Relaxed crystal structures

TiVN2 (P4/mmm), relaxed in r2SCAN:
{"group": "P4/mmm", "cell": {"a": 2.975, "c": 4.195}, "sites": [["Ti", "1a", 0, 0, 0], ["V", "1d", 0.5, 0.5, 0.5], ["N", "1b", 0, 0, 0.5], ["N", "1c", 0.5, 0.5, 0]]}

AlTiN2 (P4/mmm), relaxed in r2SCAN:
{"group": "P4/mmm", "cell": {"a": 2.927, "c": 4.204}, "sites": [["Al", "1a", 0, 0, 0], ["Ti", "1d", 0.5, 0.5, 0.5], ["N", "1b", 0, 0, 0.5], ["N", "1c", 0.5, 0.5, 0]]}

Ti4AlN2 (Cmcm), relaxed in r2SCAN:
{"group": "Cmcm", "cell": {"a": 3.099, "b": 10.407, "c": 10.863}, "sites": [["Ti", "4a", 0, 0, 0], ["Ti", "4c", 0, 0.4091, 0.25], ["Ti", "8f", 0, 0.2584, 0.6017], ["Al", "4c", 0, 0.1088, 0.25], ["N", "8f", 0, 0.3657, 0.0598]]}

HgTi3N2 (P63/mmc), relaxed in r2SCAN:
{"group": "P6_3/mmc", "cell": {"a": 3.083, "c": 18.382}, "sites": [["Hg", "2b", 0, 0, 0.25], ["Ti", "2a", 0, 0, 0], ["Ti", "4f", "1/3", "2/3", 0.1216], ["N", "4f", "1/3", "2/3", 0.5678]]}
